Relaxed structures from a DFT study of an adlayer of (CH3)3CN on N-terminated ε-TaN(10-11)

They can include metastable forms and reference structures, such as a clean host or a free molecule. Learned potentials proposed many of the starting structures, and made any amorphous part.

A slab (C16H36N88Ta84), relaxed in rev-vdW-DF2 with the first 98 atoms held:
224
Lattice="14.9646 0 0 -5.2147 13.088 0 0 0 27.5" pbc="T T F"
N 11.251 1.442 6
N 1.955 3.312 6
N 7.623 5.182 6
N -1.673 7.051 6
N 3.996 8.921 6
N 9.664 10.791 6
N 0.368 12.661 6
Ta 7.607 0.112 6.553
Ta 13.276 1.981 6.553
Ta 3.98 3.851 6.553
Ta 9.648 5.721 6.553
Ta 0.352 7.59 6.553
Ta 6.02 9.46 6.553
Ta -3.276 11.33 6.553
N 3.023 0.073 6.961
Ta 1.599 1.541 6.961
N 8.692 1.943 6.961
Ta 7.267 3.411 6.961
N -0.604 3.812 6.961
Ta -2.029 5.281 6.961
N 5.064 5.682 6.961
Ta 3.64 7.15 6.961
N 10.732 7.552 6.961
Ta 9.308 9.02 6.961
N 1.436 9.422 6.961
Ta 0.012 10.89 6.961
N 7.105 11.291 6.961
Ta 5.68 12.76 6.961
Ta 4.886 1.101 7.369
Ta 10.555 2.971 7.369
Ta 1.259 4.841 7.369
Ta 6.927 6.711 7.369
Ta -2.369 8.58 7.369
Ta 3.3 10.45 7.369
Ta 8.968 12.32 7.369
N -0.182 1.239 7.922
N 5.487 3.109 7.922
N 11.155 4.979 7.922
N 1.859 6.848 7.922
N 7.527 8.718 7.922
N -1.769 10.588 7.922
N 3.9 12.457 7.922
N 6.716 0.673 8.447
N 12.385 2.542 8.447
N 3.089 4.412 8.447
N 8.757 6.282 8.447
N -0.539 8.151 8.447
N 5.129 10.021 8.447
N -4.167 11.891 8.447
Ta 8.741 1.212 9
Ta -0.555 3.081 9
Ta 5.113 4.951 9
Ta 10.782 6.821 9
Ta 1.486 8.69 9
Ta 7.154 10.56 9
Ta -2.142 12.43 9
Ta 12.029 0.772 9.408
N 4.157 1.173 9.408
Ta 2.733 2.641 9.408
N 9.826 3.043 9.408
Ta 8.401 4.511 9.408
N 0.529 4.912 9.408
Ta -0.895 6.381 9.408
N 6.198 6.782 9.408
Ta 4.773 8.251 9.408
N -3.098 8.652 9.408
Ta 10.442 10.12 9.408
N 2.57 10.521 9.408
Ta 1.146 11.99 9.408
N 8.239 12.391 9.408
Ta 0.352 0.332 9.816
Ta 6.02 2.201 9.816
Ta 11.689 4.071 9.816
Ta 2.393 5.941 9.816
Ta 8.061 7.811 9.816
Ta -1.235 9.68 9.816
Ta 4.433 11.55 9.816
N 10.248 0.469 10.369
N 0.952 2.339 10.369
N 6.62 4.209 10.369
N 12.289 6.078 10.369
N 2.993 7.948 10.369
N 8.661 9.818 10.369
N -0.635 11.688 10.369
N 7.85 1.772 10.894
N -1.446 3.642 10.894
N 4.223 5.512 10.894
N 9.891 7.382 10.894
N 0.595 9.251 10.894
N 6.263 11.121 10.894
N -3.033 12.991 10.894
Ta 4.206 0.442 11.447
Ta 9.875 2.312 11.447
Ta 0.579 4.181 11.447
Ta 6.247 6.051 11.447
Ta -3.049 7.921 11.447
Ta 2.619 9.79 11.447
Ta 8.288 11.66 11.447
Ta 9.548 5.606 11.848
Ta 2.305 13.082 11.842
N 14.59 0.409 11.867
Ta 13.161 1.872 11.865
N 5.29 2.271 11.863
Ta 3.865 3.74 11.867
N 10.964 4.137 11.863
N 1.671 6 11.877
Ta 0.253 7.473 11.854
N 7.328 7.883 11.87
Ta 5.903 9.348 11.867
N -1.96 9.75 11.864
Ta -3.375 11.218 11.851
N 3.72 11.61 11.867
Ta 12.812 5.177 12.248
Ta 1.479 1.444 12.279
Ta 7.148 3.305 12.278
Ta 3.507 7.033 12.271
Ta 9.187 8.914 12.284
Ta -0.098 10.781 12.27
Ta 5.567 12.656 12.263
N 11.367 1.579 12.798
N 2.079 3.455 12.816
N 7.772 5.32 12.808
N -1.546 7.186 12.789
N 4.11 9.044 12.809
N 9.819 10.934 12.804
N 0.533 12.793 12.791
N 3.325 0.962 13.286
N 8.976 2.834 13.327
N -0.341 4.718 13.266
N 5.341 6.577 13.277
N 11.016 8.445 13.331
N 1.72 10.309 13.329
N 7.406 12.198 13.287
Ta 5.404 1.56 13.912
Ta 11.061 3.429 13.941
Ta 7.415 7.175 13.927
Ta -1.875 9.064 13.932
Ta 9.483 12.79 13.928
Ta 1.755 5.22 13.977
Ta 3.823 10.897 13.951
Ta 10.604 6.643 14.248
Ta 8.591 1.027 14.253
N 0.745 1.587 14.337
Ta -0.707 2.976 14.345
N 6.425 3.448 14.344
N 12.081 5.27 14.291
N 2.763 7.106 14.315
Ta 1.3 8.507 14.253
N -0.809 10.91 14.325
N 4.843 12.743 14.29
Ta 4.967 4.842 14.374
N 8.455 9.05 14.356
Ta 7.018 10.472 14.392
Ta -2.261 12.315 14.373
Ta 8.363 4.442 14.611
Ta -1.027 6.25 14.631
Ta 10.412 10.086 14.607
Ta 1.097 11.925 14.601
Ta 11.985 0.637 14.655
Ta 2.749 2.439 14.683
Ta 4.711 8.102 14.661
N 6.849 0.69 15.14
N 8.873 6.292 15.147
N -0.43 8.123 15.143
N 12.511 2.526 15.188
N 3.226 4.322 15.22
N 5.244 9.969 15.199
N -4.068 11.913 15.183
N 0.204 4.886 15.594
N 5.663 6.558 15.701
N 3.502 0.878 15.781
N 7.554 12.188 15.756
H 7.744 5.081 16.91
H -1.072 11.514 16.935
H 0.449 12.515 16.856
H 6.169 4.182 17
C 0.217 4.963 17.079
H 2.134 5.963 17.106
H -1.593 6.221 17.099
C 5.99 6.369 17.139
H 7.793 7.585 17.085
H 8.096 9.881 17.111
H 9.602 10.866 17.111
H 14.7 0.29 17.215
C 3.845 0.598 17.196
H 5.597 1.885 17.218
H 13.049 4.452 17.201
C 7.771 12.044 17.214
H 0.055 2.8 17.298
H 0.746 7.074 17.262
C -0.545 12.392 17.342
H 1.729 3.445 17.353
C 6.737 5.045 17.378
C -1.231 5.253 17.521
H 6.301 8.486 17.505
C 8.581 10.776 17.527
H 5.805 11.117 17.474
H 13.149 1.098 17.586
H 4.059 5.476 17.589
C 1.142 6.089 17.555
C 6.845 7.538 17.64
H -3.255 12.659 17.578
C 13.741 0.182 17.744
H 4.077 2.71 17.68
C 0.686 3.629 17.658
H 5.823 12.879 17.727
C 4.65 1.773 17.769
H 4.106 7.249 17.796
H 1.925 1.311 17.949
C 4.677 6.316 17.934
C 6.392 11.949 17.892
C 2.543 0.405 17.993
H -0.327 12.186 18.401
H 6.917 4.88 18.453
H -1.306 5.375 18.614
H 8.684 10.626 18.613
H 1.245 6.069 18.651
H 7.074 7.423 18.712
H 13.946 0.082 18.822
H 4.883 1.607 18.833
H 0.648 3.633 18.76
H 2.77 0.191 19.05
H 4.876 6.19 19.01
H 6.505 11.801 18.978

A slab (C16H36N88Ta84), relaxed in rev-vdW-DF2 with the first 98 atoms held:
224
Lattice="14.9646 0 0 -5.2147 13.088 0 0 0 27.5" pbc="T T F"
N 11.251 1.442 6
N 1.955 3.312 6
N 7.623 5.182 6
N -1.673 7.051 6
N 3.996 8.921 6
N 9.664 10.791 6
N 0.368 12.661 6
Ta 7.607 0.112 6.553
Ta 13.276 1.981 6.553
Ta 3.98 3.851 6.553
Ta 9.648 5.721 6.553
Ta 0.352 7.59 6.553
Ta 6.02 9.46 6.553
Ta -3.276 11.33 6.553
N 3.023 0.073 6.961
Ta 1.599 1.541 6.961
N 8.692 1.943 6.961
Ta 7.267 3.411 6.961
N -0.604 3.812 6.961
Ta -2.029 5.281 6.961
N 5.064 5.682 6.961
Ta 3.64 7.15 6.961
N 10.732 7.552 6.961
Ta 9.308 9.02 6.961
N 1.436 9.422 6.961
Ta 0.012 10.89 6.961
N 7.105 11.291 6.961
Ta 5.68 12.76 6.961
Ta 4.886 1.101 7.369
Ta 10.555 2.971 7.369
Ta 1.259 4.841 7.369
Ta 6.927 6.711 7.369
Ta -2.369 8.58 7.369
Ta 3.3 10.45 7.369
Ta 8.968 12.32 7.369
N -0.182 1.239 7.922
N 5.487 3.109 7.922
N 11.155 4.979 7.922
N 1.859 6.848 7.922
N 7.527 8.718 7.922
N -1.769 10.588 7.922
N 3.9 12.457 7.922
N 6.716 0.673 8.447
N 12.385 2.542 8.447
N 3.089 4.412 8.447
N 8.757 6.282 8.447
N -0.539 8.151 8.447
N 5.129 10.021 8.447
N -4.167 11.891 8.447
Ta 8.741 1.212 9
Ta -0.555 3.081 9
Ta 5.113 4.951 9
Ta 10.782 6.821 9
Ta 1.486 8.69 9
Ta 7.154 10.56 9
Ta -2.142 12.43 9
Ta 12.029 0.772 9.408
N 4.157 1.173 9.408
Ta 2.733 2.641 9.408
N 9.826 3.043 9.408
Ta 8.401 4.511 9.408
N 0.529 4.912 9.408
Ta -0.895 6.381 9.408
N 6.198 6.782 9.408
Ta 4.773 8.251 9.408
N -3.098 8.652 9.408
Ta 10.442 10.12 9.408
N 2.57 10.521 9.408
Ta 1.146 11.99 9.408
N 8.239 12.391 9.408
Ta 0.352 0.332 9.816
Ta 6.02 2.201 9.816
Ta 11.689 4.071 9.816
Ta 2.393 5.941 9.816
Ta 8.061 7.811 9.816
Ta -1.235 9.68 9.816
Ta 4.433 11.55 9.816
N 10.248 0.469 10.369
N 0.952 2.339 10.369
N 6.62 4.209 10.369
N 12.289 6.078 10.369
N 2.993 7.948 10.369
N 8.661 9.818 10.369
N -0.635 11.688 10.369
N 7.85 1.772 10.894
N -1.446 3.642 10.894
N 4.223 5.512 10.894
N 9.891 7.382 10.894
N 0.595 9.251 10.894
N 6.263 11.121 10.894
N -3.033 12.991 10.894
Ta 4.206 0.442 11.447
Ta 9.875 2.312 11.447
Ta 0.579 4.181 11.447
Ta 6.247 6.051 11.447
Ta -3.049 7.921 11.447
Ta 2.619 9.79 11.447
Ta 8.288 11.66 11.447
Ta 2.302 13.085 11.847
N 14.6 0.404 11.867
Ta 13.183 1.873 11.851
N 5.296 2.273 11.855
Ta 3.865 3.743 11.867
N 10.959 4.138 11.854
Ta 9.533 5.609 11.854
N 1.672 6.003 11.879
Ta 0.252 7.474 11.858
N 7.333 7.867 11.876
Ta 5.92 9.34 11.863
N -1.964 9.754 11.865
Ta -3.383 11.217 11.855
N 3.713 11.615 11.861
Ta 1.49 1.443 12.272
Ta 7.149 3.314 12.268
Ta 12.807 5.181 12.252
Ta 3.51 7.035 12.274
Ta 9.181 8.894 12.28
Ta -0.102 10.784 12.274
Ta 5.572 12.652 12.272
N 11.415 1.578 12.793
N 2.07 3.452 12.813
N 7.74 5.322 12.807
N -1.548 7.19 12.795
N 4.117 9.046 12.796
N 9.8 10.922 12.803
N 0.532 12.796 12.79
N 3.338 0.96 13.298
N 8.995 2.832 13.288
N -0.339 4.726 13.268
N 5.327 6.561 13.32
N 11.01 8.441 13.332
N 1.715 10.306 13.33
N 7.393 12.18 13.331
Ta 5.428 1.561 13.909
Ta 11.08 3.425 13.901
Ta -1.883 9.072 13.937
Ta 3.794 10.938 13.93
Ta 9.465 12.83 13.95
Ta 1.75 5.227 13.968
Ta 7.418 7.1 13.997
N 0.755 1.583 14.317
Ta -0.687 2.982 14.338
N 6.415 3.434 14.308
Ta 4.911 4.762 14.268
N 12.068 5.287 14.302
Ta 10.576 6.633 14.256
N 2.753 7.104 14.331
Ta 1.289 8.509 14.255
N 8.459 8.983 14.341
Ta 6.981 10.385 14.258
N -0.813 10.919 14.332
N 4.867 12.787 14.328
Ta 8.629 1.092 14.378
Ta -2.286 12.304 14.39
Ta 11.998 0.728 14.597
Ta -1.024 6.26 14.635
Ta 10.372 10.095 14.602
Ta 1.112 11.949 14.598
Ta 2.737 2.415 14.685
Ta 8.386 4.285 14.683
Ta 4.648 8.145 14.659
N 5.241 10.037 15.126
N 6.817 0.698 15.172
N 12.511 2.584 15.164
N 3.218 4.311 15.203
N 8.904 6.172 15.197
N -0.44 8.129 15.152
N -4.1 11.91 15.188
N 0.224 4.897 15.593
N 6.089 7.13 15.665
N 3.378 0.872 15.828
N 9.114 2.765 15.806
H 11.238 1.302 16.905
H 9.714 0.322 16.981
H -1.131 11.544 17
H 0.328 12.618 16.96
C 0.288 4.968 17.077
C 6.225 7.228 17.133
H 8.307 7.86 17.12
C 9.435 2.497 17.225
H 11.187 3.774 17.231
H -1.882 4.773 17.239
H 2.363 5.589 17.171
H -1.304 6.484 17.175
H 1.198 6.95 17.162
H 7.132 9.211 17.168
C 3.661 0.602 17.255
H 5.297 2.03 17.308
H -0.213 2.854 17.317
H 1.543 3.221 17.27
H 7.48 5.467 17.289
H 4.655 8.746 17.333
C 10.244 1.197 17.391
H 5.72 5.123 17.401
H 4.065 7.039 17.403
C -0.662 12.445 17.428
C 1.386 5.932 17.541
C 7.347 8.195 17.536
H 7.534 1.497 17.588
C 0.564 3.572 17.634
C -1.088 5.463 17.561
H -3.386 12.539 17.567
H 9.684 4.613 17.701
C 6.519 5.829 17.688
C 4.879 7.725 17.695
H 3.728 2.714 17.804
C 10.246 3.671 17.792
H 1.653 1.184 17.896
C 4.37 1.821 17.862
H 7.508 3.245 17.926
C 2.335 0.33 17.99
C 8.117 2.333 18.001
H 10.448 0.996 18.454
H -0.474 12.246 18.495
H 1.415 5.978 18.641
H 7.43 8.244 18.634
H 0.596 3.576 18.736
H -1.131 5.552 18.659
H 6.588 5.844 18.788
H 4.888 7.775 18.796
H 4.625 1.646 18.919
H 10.486 3.506 18.854
H 2.528 0.154 19.06
H 8.32 2.136 19.066

A slab (C16H36N88Ta84), relaxed in rev-vdW-DF2 with the first 98 atoms held:
224
Lattice="14.9646 0 0 -5.2147 13.088 0 0 0 27.5" pbc="T T F"
N 11.251 1.442 6
N 1.955 3.312 6
N 7.623 5.182 6
N -1.673 7.051 6
N 3.996 8.921 6
N 9.664 10.791 6
N 0.368 12.661 6
Ta 7.607 0.112 6.553
Ta 13.276 1.981 6.553
Ta 3.98 3.851 6.553
Ta 9.648 5.721 6.553
Ta 0.352 7.59 6.553
Ta 6.02 9.46 6.553
Ta -3.276 11.33 6.553
N 3.023 0.073 6.961
Ta 1.599 1.541 6.961
N 8.692 1.943 6.961
Ta 7.267 3.411 6.961
N -0.604 3.812 6.961
Ta -2.029 5.281 6.961
N 5.064 5.682 6.961
Ta 3.64 7.15 6.961
N 10.732 7.552 6.961
Ta 9.308 9.02 6.961
N 1.436 9.422 6.961
Ta 0.012 10.89 6.961
N 7.105 11.291 6.961
Ta 5.68 12.76 6.961
Ta 4.886 1.101 7.369
Ta 10.555 2.971 7.369
Ta 1.259 4.841 7.369
Ta 6.927 6.711 7.369
Ta -2.369 8.58 7.369
Ta 3.3 10.45 7.369
Ta 8.968 12.32 7.369
N -0.182 1.239 7.922
N 5.487 3.109 7.922
N 11.155 4.979 7.922
N 1.859 6.848 7.922
N 7.527 8.718 7.922
N -1.769 10.588 7.922
N 3.9 12.457 7.922
N 6.716 0.673 8.447
N 12.385 2.542 8.447
N 3.089 4.412 8.447
N 8.757 6.282 8.447
N -0.539 8.151 8.447
N 5.129 10.021 8.447
N -4.167 11.891 8.447
Ta 8.741 1.212 9
Ta -0.555 3.081 9
Ta 5.113 4.951 9
Ta 10.782 6.821 9
Ta 1.486 8.69 9
Ta 7.154 10.56 9
Ta -2.142 12.43 9
Ta 12.029 0.772 9.408
N 4.157 1.173 9.408
Ta 2.733 2.641 9.408
N 9.826 3.043 9.408
Ta 8.401 4.511 9.408
N 0.529 4.912 9.408
Ta -0.895 6.381 9.408
N 6.198 6.782 9.408
Ta 4.773 8.251 9.408
N -3.098 8.652 9.408
Ta 10.442 10.12 9.408
N 2.57 10.521 9.408
Ta 1.146 11.99 9.408
N 8.239 12.391 9.408
Ta 0.352 0.332 9.816
Ta 6.02 2.201 9.816
Ta 11.689 4.071 9.816
Ta 2.393 5.941 9.816
Ta 8.061 7.811 9.816
Ta -1.235 9.68 9.816
Ta 4.433 11.55 9.816
N 10.248 0.469 10.369
N 0.952 2.339 10.369
N 6.62 4.209 10.369
N 12.289 6.078 10.369
N 2.993 7.948 10.369
N 8.661 9.818 10.369
N -0.635 11.688 10.369
N 7.85 1.772 10.894
N -1.446 3.642 10.894
N 4.223 5.512 10.894
N 9.891 7.382 10.894
N 0.595 9.251 10.894
N 6.263 11.121 10.894
N -3.033 12.991 10.894
Ta 4.206 0.442 11.447
Ta 9.875 2.312 11.447
Ta 0.579 4.181 11.447
Ta 6.247 6.051 11.447
Ta -3.049 7.921 11.447
Ta 2.619 9.79 11.447
Ta 8.288 11.66 11.447
Ta 0.265 7.472 11.842
Ta 2.292 13.085 11.848
N 14.594 0.391 11.877
Ta 13.177 1.864 11.854
N 5.287 2.274 11.87
Ta 3.862 3.739 11.867
N 10.964 4.141 11.864
Ta 9.549 5.609 11.852
N 1.679 6.001 11.867
N 7.335 7.888 11.867
Ta 5.906 9.351 11.865
N -1.965 9.75 11.863
Ta -3.39 11.219 11.867
N 3.709 11.616 11.863
Ta 5.556 12.656 12.248
Ta 1.466 1.424 12.271
Ta 7.146 3.304 12.284
Ta 12.826 5.172 12.269
Ta 3.526 7.047 12.263
Ta 9.188 8.923 12.279
Ta -0.107 10.784 12.278
N 11.378 1.577 12.789
N 2.069 3.436 12.809
N 7.778 5.325 12.805
N -1.508 7.184 12.792
N 4.112 9.058 12.798
N 9.789 10.934 12.816
N 0.516 12.799 12.808
N 3.3 0.968 13.277
N 8.975 2.836 13.331
N -0.32 4.7 13.329
N 5.364 6.589 13.286
N 11.034 8.441 13.286
N 1.721 10.313 13.326
N 7.368 12.196 13.266
Ta 5.374 1.565 13.927
Ta 11.048 3.455 13.932
Ta 7.441 7.18 13.928
Ta -1.851 9.039 13.912
Ta 3.806 10.908 13.941
Ta 1.783 5.287 13.951
Ta 9.465 12.699 13.977
Ta 8.563 1.033 14.248
N 0.723 1.497 14.315
Ta -0.74 2.898 14.253
N 12.115 5.301 14.325
N 2.803 7.133 14.291
Ta 1.336 8.506 14.253
N 8.454 9.065 14.337
Ta 7.003 10.455 14.344
N -0.83 10.926 14.344
N 4.827 12.748 14.292
N 6.414 3.44 14.356
Ta 4.978 4.862 14.391
Ta 10.663 6.706 14.373
Ta -2.288 12.321 14.374
Ta 11.898 0.641 14.63
Ta 8.372 4.476 14.608
Ta -0.943 6.316 14.602
Ta 1.108 11.921 14.611
Ta 2.67 2.493 14.661
Ta 4.729 8.116 14.654
Ta 10.458 9.918 14.682
N 6.833 0.682 15.147
N 12.494 2.514 15.143
N -0.405 8.169 15.139
N 3.204 4.36 15.199
N 8.857 6.303 15.182
N 5.256 10.005 15.187
N -4.029 11.802 15.22
N 7.914 12.367 15.594
N 3.627 0.951 15.7
N 5.526 6.581 15.751
N 11.215 8.358 15.779
H 11.857 5.906 16.934
H -1.586 6.907 16.851
H 0.492 12.558 16.912
H -1.085 11.664 17.004
H 0.099 0.358 17.093
H 11.339 0.608 17.114
C 3.955 0.764 17.139
H 5.762 1.974 17.081
H 6.075 4.275 17.111
H 7.582 5.262 17.098
C 7.935 12.443 17.08
C 5.751 6.439 17.208
H 7.463 7.775 17.193
C 11.561 8.079 17.194
H -1.648 9.362 17.212
H 5.805 11.927 17.211
H 13.675 1.466 17.261
C -2.579 6.784 17.339
H 7.778 10.279 17.3
H 9.452 10.927 17.34
C -0.515 12.526 17.38
C 14.075 0.482 17.55
H 4.273 2.881 17.5
C 6.563 5.172 17.52
H 3.789 5.51 17.483
C 6.489 12.728 17.531
C 4.814 1.932 17.637
H 9.674 7.057 17.578
H 5.915 8.582 17.577
H -3.192 12.963 17.594
H 3.804 7.273 17.725
C 6.509 7.666 17.73
H -3.166 10.191 17.674
C 8.412 11.109 17.655
H 2.073 1.649 17.794
C -2.595 9.253 17.764
C 2.643 0.716 17.935
C 4.375 6.345 17.893
C 10.262 7.888 17.994
H 9.646 8.795 17.955
H -2.358 6.578 18.398
H -0.336 12.363 18.455
H 14.186 0.461 18.646
H 6.673 5.026 18.607
H 6.42 12.845 18.625
H 5.043 1.817 18.708
H 6.724 7.567 18.806
H -2.361 9.088 18.828
H 8.382 11.113 18.757
H 2.843 0.593 19.012
H 4.493 6.204 18.98
H 10.491 7.669 19.049

A slab (C16H36N88Ta84), relaxed in rev-vdW-DF2 with the first 98 atoms held:
224
Lattice="14.9646 0 0 -5.2147 13.088 0 0 0 27.5" pbc="T T F"
N 11.251 1.442 6
N 1.955 3.312 6
N 7.623 5.182 6
N -1.673 7.051 6
N 3.996 8.921 6
N 9.664 10.791 6
N 0.368 12.661 6
Ta 7.607 0.112 6.553
Ta 13.276 1.981 6.553
Ta 3.98 3.851 6.553
Ta 9.648 5.721 6.553
Ta 0.352 7.59 6.553
Ta 6.02 9.46 6.553
Ta -3.276 11.33 6.553
N 3.023 0.073 6.961
Ta 1.599 1.541 6.961
N 8.692 1.943 6.961
Ta 7.267 3.411 6.961
N -0.604 3.812 6.961
Ta -2.029 5.281 6.961
N 5.064 5.682 6.961
Ta 3.64 7.15 6.961
N 10.732 7.552 6.961
Ta 9.308 9.02 6.961
N 1.436 9.422 6.961
Ta 0.012 10.89 6.961
N 7.105 11.291 6.961
Ta 5.68 12.76 6.961
Ta 4.886 1.101 7.369
Ta 10.555 2.971 7.369
Ta 1.259 4.841 7.369
Ta 6.927 6.711 7.369
Ta -2.369 8.58 7.369
Ta 3.3 10.45 7.369
Ta 8.968 12.32 7.369
N -0.182 1.239 7.922
N 5.487 3.109 7.922
N 11.155 4.979 7.922
N 1.859 6.848 7.922
N 7.527 8.718 7.922
N -1.769 10.588 7.922
N 3.9 12.457 7.922
N 6.716 0.673 8.447
N 12.385 2.542 8.447
N 3.089 4.412 8.447
N 8.757 6.282 8.447
N -0.539 8.151 8.447
N 5.129 10.021 8.447
N -4.167 11.891 8.447
Ta 8.741 1.212 9
Ta -0.555 3.081 9
Ta 5.113 4.951 9
Ta 10.782 6.821 9
Ta 1.486 8.69 9
Ta 7.154 10.56 9
Ta -2.142 12.43 9
Ta 12.029 0.772 9.408
N 4.157 1.173 9.408
Ta 2.733 2.641 9.408
N 9.826 3.043 9.408
Ta 8.401 4.511 9.408
N 0.529 4.912 9.408
Ta -0.895 6.381 9.408
N 6.198 6.782 9.408
Ta 4.773 8.251 9.408
N -3.098 8.652 9.408
Ta 10.442 10.12 9.408
N 2.57 10.521 9.408
Ta 1.146 11.99 9.408
N 8.239 12.391 9.408
Ta 0.352 0.332 9.816
Ta 6.02 2.201 9.816
Ta 11.689 4.071 9.816
Ta 2.393 5.941 9.816
Ta 8.061 7.811 9.816
Ta -1.235 9.68 9.816
Ta 4.433 11.55 9.816
N 10.248 0.469 10.369
N 0.952 2.339 10.369
N 6.62 4.209 10.369
N 12.289 6.078 10.369
N 2.993 7.948 10.369
N 8.661 9.818 10.369
N -0.635 11.688 10.369
N 7.85 1.772 10.894
N -1.446 3.642 10.894
N 4.223 5.512 10.894
N 9.891 7.382 10.894
N 0.595 9.251 10.894
N 6.263 11.121 10.894
N -3.033 12.991 10.894
Ta 4.206 0.442 11.447
Ta 9.875 2.312 11.447
Ta 0.579 4.181 11.447
Ta 6.247 6.051 11.447
Ta -3.049 7.921 11.447
Ta 2.619 9.79 11.447
Ta 8.288 11.66 11.447
Ta -3.367 11.216 11.847
Ta 7.515 0.003 11.851
N 14.592 0.403 11.855
Ta 13.161 1.873 11.867
N 5.29 2.268 11.854
Ta 3.864 3.739 11.854
N 10.968 4.133 11.879
Ta 9.548 5.605 11.858
N 1.665 5.998 11.876
Ta 0.252 7.47 11.863
N 7.332 7.884 11.865
Ta 5.913 9.347 11.855
N -1.955 9.746 11.861
N 3.717 11.622 11.867
Ta 1.481 1.444 12.268
Ta 7.138 3.311 12.251
Ta 12.806 5.165 12.274
Ta 3.513 7.024 12.28
Ta 9.194 8.914 12.274
Ta -0.097 10.783 12.272
Ta 5.572 12.661 12.272
N 11.366 1.583 12.813
N 2.071 3.453 12.807
N 7.748 5.32 12.795
N -1.552 7.176 12.796
N 4.131 9.052 12.803
N 9.828 10.926 12.79
N 0.531 12.797 12.793
N 3.327 0.963 13.288
N 8.957 2.857 13.267
N -0.341 4.692 13.32
N 5.341 6.571 13.332
N 11.011 8.436 13.33
N 1.724 10.311 13.331
N 7.419 12.178 13.298
Ta 5.412 1.555 13.901
Ta 7.413 7.202 13.937
Ta -1.874 9.068 13.93
Ta 3.796 10.96 13.95
Ta 9.51 12.78 13.909
Ta 11.046 3.357 13.968
Ta 1.75 5.231 13.998
Ta 8.609 1.112 14.339
N 0.747 1.564 14.308
Ta -0.758 2.892 14.268
N 6.4 3.417 14.302
Ta 4.908 4.763 14.256
N 12.049 5.234 14.332
Ta 10.585 6.639 14.255
N 2.79 7.113 14.341
Ta 1.313 8.515 14.258
N 8.483 9.049 14.333
N -0.801 10.917 14.328
N 4.836 12.802 14.317
Ta 7.01 10.435 14.39
Ta -2.254 12.311 14.378
Ta 8.272 4.39 14.635
Ta 4.703 8.226 14.602
Ta 10.408 10.08 14.598
Ta 1.115 11.947 14.597
Ta 12.032 0.545 14.685
Ta 2.718 2.415 14.683
Ta -1.021 6.275 14.659
N -0.428 8.167 15.126
N 6.842 0.714 15.165
N 12.514 2.441 15.203
N 3.236 4.302 15.197
N 8.856 6.26 15.152
N 5.196 10.04 15.188
N -4.066 11.916 15.172
N 9.518 3.024 15.592
N 0.421 5.261 15.665
N 3.443 0.895 15.806
N 7.458 12.09 15.828
H 0.347 12.517 16.908
H 8.169 9.677 17.001
H 9.624 10.757 16.964
H -1.179 11.54 16.983
C 9.578 3.095 17.077
C 0.553 5.362 17.133
H 2.632 6.002 17.122
C 3.761 0.628 17.226
H 5.516 1.899 17.237
H 7.406 2.913 17.232
H 11.656 3.704 17.177
H 7.995 4.621 17.17
H 10.499 5.071 17.164
H 1.452 7.349 17.166
H 14.583 0.168 17.314
H 9.063 0.984 17.317
H 10.821 1.34 17.273
H 1.815 3.607 17.297
H -1.024 6.874 17.324
C 7.738 11.82 17.256
H 0.056 3.256 17.403
H -1.607 5.164 17.4
C 8.635 10.579 17.43
C -0.647 12.414 17.393
C 10.68 4.053 17.544
C 1.67 6.334 17.536
C 9.844 1.697 17.635
C 8.204 3.598 17.557
H 5.91 10.661 17.564
H -3.358 12.72 17.584
H 4.014 2.743 17.701
C 0.852 3.965 17.692
C -0.796 5.854 17.691
H 13.009 0.845 17.807
C 4.573 1.799 17.794
H 1.834 1.38 17.923
H 5.725 12.393 17.893
C 8.44 13.042 17.865
C 2.44 0.466 17.999
C 6.411 11.543 17.988
H 8.821 10.38 18.497
H -0.445 12.212 18.457
H 10.706 4.099 18.644
H 1.752 6.385 18.634
H 9.874 1.701 18.737
H 8.157 3.688 18.654
H 0.916 3.983 18.792
H -0.79 5.91 18.791
H 4.808 1.635 18.858
H 8.694 12.867 18.923
H 2.64 0.268 19.064
H 6.603 11.367 19.058
